Relaxed structures: P63/mmc Dy(10-11) on F-43m BN(110)

2 cells of Dy(10-11) on 5 of BN(110), with [1-210] along [001]; the film is strained by −0.1% and −0.3% in the plane and +0.1% along its normal. The learned potential PET-MAD placed the film on the substrate, for up to three pairs of terminations. DFT then relaxed up to 6 Å on each side of the interface, with the rest of the substrate held and the rest of the film rigid, and the same atoms of each slab alone.

The strained slab of P63/mmc Dy(10-11) alone (Dy20), relaxed in r2SCAN+rVV10:
20
Lattice="0 3.6106 0 -12.7653 0 0 0 0 25.6" pbc="T T F"
Dy -11.193 0.831 7.269
Dy -4.81 2.627 7.268
Dy -1.923 0.826 7.65
Dy -8.305 2.636 7.647
Dy -6.377 0.827 9.825
Dy -12.759 2.635 9.826
Dy -9.785 0.83 10.296
Dy -3.403 2.633 10.297
Dy -1.497 0.829 12.573
Dy -7.879 2.634 12.573
Dy -4.944 0.829 13.029
Dy -11.327 2.634 13.029
Dy -9.407 0.828 15.378
Dy -3.025 2.633 15.378
Dy -0.078 0.826 15.858
Dy -6.461 2.632 15.858
Dy -4.51 0.824 18.033
Dy -10.892 2.629 18.033
Dy -7.946 0.829 18.483
Dy -1.563 2.634 18.483
